Relaxed structures from a DFT study of these cases:
- bulk tetragonal (P42/nmc) Hf0.5Zr0.5O2; ordered alloy, clamped to the polar phase's lattice in its (100) plane, pseudocubic indices, fourfold axis in the plane along the polar phase's long axis
- bulk bcc Mo; stress-free
- a shorted capacitor of tetragonal (P42/nmc) Hf0.5Zr0.5O2 (100) between Mo(110) electrodes; 8 cation planes thick, ordered alloy, clamped to the polar phase's lattice, pseudocubic indices, fourfold axis in the plane along the polar phase's long axis, bcc Mo strained to fit the film, abrupt single-domain model

They can include metastable forms, forms that only their symmetry keeps from distorting, and reference structures, such as a clean host or a free molecule. Many lattices were held, and may come from another functional. Learned potentials proposed many of the starting structures, and made any amorphous part.

A periodic stack of film and electrode (24 Hf, 55 Mo, 96 O and 24 Zr atoms), relaxed in r2SCAN+rVV10 with its third lattice vector free:
199
Lattice="5.2453 0 0 0.0046 15.1053 0 -1.2725 6.874 31.6147" pbc="T T T"
Zr 2.815 2.589 0.05
Hf 5.135 10.04 0.015
Hf 5.125 15.035 0.009
Hf 0.202 4.867 0.081
O 3.576 11.177 0.923
O 1.236 1.313 1.005
O 1.358 6.344 1.047
O 1.444 8.897 1.021
O 4.006 6.215 1.062
O 0.964 11.431 1.1
O 4.105 8.73 1.314
O 4.043 13.705 1.27
O 1.399 13.936 1.331
O 3.87 1.165 1.369
O 4.256 3.69 1.368
O 1.624 3.841 1.38
Hf 0.156 7.476 2.331
Zr 2.807 5.151 2.435
Zr 2.562 10.11 2.397
Hf 0.176 2.383 2.453
Hf 0.035 12.653 2.52
Zr 2.643 15.085 2.467
O 1.618 6.362 3.615
O 0.899 8.883 3.611
O 4.15 11.378 3.632
O 1.619 1.288 3.66
O 4.273 6.424 3.68
O 1.535 11.404 3.653
O 0.903 3.717 3.843
O 1.001 13.883 3.828
O 3.661 13.932 3.817
O 4.252 1.416 3.855
O 3.522 4.016 3.925
O 3.484 8.999 3.861
Hf -0.128 10.072 4.945
Zr 2.577 2.574 5.015
Hf -0.08 5.019 5.011
Zr 2.577 7.589 5.002
Zr 2.54 12.623 5.011
Hf -0.086 15.137 5.067
O 0.991 6.343 6.216
O 3.628 6.318 6.245
O 1.493 8.853 6.221
O 3.588 11.333 6.235
O 0.937 11.362 6.211
O 0.999 16.411 6.242
O 1.519 3.814 6.309
O 4.165 3.803 6.323
O 4.15 8.834 6.299
O 1.515 13.862 6.307
O 4.148 13.862 6.309
O 3.623 16.386 6.304
Hf -0.038 2.534 7.546
Zr 2.579 5.058 7.533
Hf -0.041 7.558 7.508
Zr 2.545 10.079 7.516
Hf -0.047 12.594 7.536
Zr 2.572 15.129 7.545
O 0.975 3.813 8.801
O 3.614 3.819 8.803
O 1.528 6.334 8.79
O 4.168 6.344 8.805
O 0.95 8.843 8.779
O 3.586 8.87 8.839
O 1.508 11.351 8.787
O 4.151 11.366 8.82
O 0.962 13.866 8.798
O 3.6 13.876 8.814
O 1.52 16.402 8.773
O 4.161 16.4 8.815
Zr 2.565 2.548 10.054
Hf -0.05 5.063 10.058
Zr 2.566 7.574 10.075
Hf -0.075 10.081 10.064
Zr 2.555 12.61 10.061
Hf -0.063 15.125 10.055
O 1.509 3.809 11.295
O 4.154 3.821 11.281
O 1.506 8.831 11.328
O 1.486 13.865 11.301
O 4.138 13.875 11.301
O 0.959 16.397 11.284
O 3.611 16.411 11.344
O 0.968 6.317 11.358
O 3.612 6.357 11.373
O 4.14 8.871 11.382
O 0.929 11.329 11.373
O 3.559 11.384 11.401
Zr 2.531 15.133 12.538
Zr 2.552 5.023 12.585
Hf -0.062 7.59 12.592
Zr 2.517 10.077 12.646
Hf -0.128 12.613 12.589
Hf -0.071 17.673 12.586
O 3.535 3.666 13.698
O 0.905 3.924 13.758
O 0.938 8.881 13.831
O 3.578 13.826 13.768
O 0.967 13.885 13.806
O 1.546 16.466 13.75
O 4.229 6.321 13.938
O 1.619 6.365 13.935
O 3.609 8.856 13.949
O 4.181 16.357 13.892
O 1.497 11.325 13.977
O 4.153 11.372 13.957
Zr 2.575 12.647 15.125
Hf -0.026 15.104 15.096
Zr 2.7 17.545 15.11
Hf 0.17 5.184 15.162
Zr 2.707 7.539 15.228
Hf -0.035 10.102 15.17
O 4.2 3.924 16.195
O 1.131 16.328 16.222
O 1.569 3.74 16.266
O 1.447 8.766 16.34
O 1.344 13.77 16.34
O 3.982 13.998 16.261
O 1.284 6.268 16.547
O 3.927 6.434 16.54
O 4.069 8.973 16.548
O 0.923 11.258 16.617
O 3.573 11.509 16.568
O 3.787 16.5 16.568
Hf 0.126 17.764 17.445
Zr 2.774 4.954 17.597
Hf 0.06 7.65 17.612
Zr 2.485 10.091 17.637
Hf -0.185 12.773 17.581
Zr 2.439 15.111 17.647
O 0.606 14.407 18.604
O 1.537 16.812 18.602
O 3.721 18.394 18.579
O 1.047 4.297 18.653
O 3.339 13.503 18.659
O 0.686 9.35 18.762
Mo 1.613 7.924 20.186
Mo 4.114 9.277 20.167
Mo 3.511 12.005 20.215
Mo 0.431 15.959 20.22
Mo 2.767 17.384 20.207
Mo -0.384 19.108 20.23
Mo 1.939 5.371 20.294
Mo 4.343 6.608 20.266
Mo 1.229 10.737 20.301
Mo 3.294 14.749 20.433
Mo 0.754 13.324 20.451
Mo 1.209 18.214 22.311
Mo 0.692 5.909 22.417
Mo 3.102 7.286 22.422
Mo 0.237 8.627 22.421
Mo 2.63 9.981 22.402
Mo 1.715 15.48 22.437
Mo 4.127 16.874 22.375
Mo 3.53 19.585 22.39
Mo -0.23 11.308 22.454
Mo 2.213 12.703 22.481
Mo -0.653 14.06 22.494
Mo 2.183 20.27 24.543
Mo -0.689 6.56 24.577
Mo 1.682 7.945 24.615
Mo 4.063 9.296 24.641
Mo 1.217 10.666 24.63
Mo 0.74 13.407 24.649
Mo 3.123 14.806 24.642
Mo 0.256 16.169 24.574
Mo 2.644 17.525 24.592
Mo -0.195 18.901 24.565
Mo 3.603 12.024 24.665
Mo 0.773 5.834 26.733
Mo 3.643 19.574 26.73
Mo 3.145 7.228 26.78
Mo 0.313 8.639 26.816
Mo -0.271 11.339 26.829
Mo 2.131 12.746 26.816
Mo -0.708 14.151 26.798
Mo 1.662 15.491 26.806
Mo 4.07 16.854 26.817
Mo 1.206 18.175 26.763
Mo 2.653 9.962 26.894
Mo -0.515 6.516 28.761
Mo 2.186 20.169 28.773
Mo 3.39 12.237 28.934
Mo 2.66 17.605 28.915
Mo 1.862 7.738 29.024
Mo -1.039 9.16 28.989
Mo 1.086 10.78 28.953
Mo 0.506 13.487 28.951
Mo 3.058 14.788 29.018
Mo -0.298 18.87 28.997
Mo 0.295 16.138 29.059
O 2.14 16.198 30.454
O -0.526 20.376 30.543
O 3.061 8.502 30.629
O -0.141 10.198 30.615
O 2.498 11.165 30.572
O 2.049 21.263 30.614
Zr 1.466 14.459 31.557
Zr 1.21 19.579 31.561
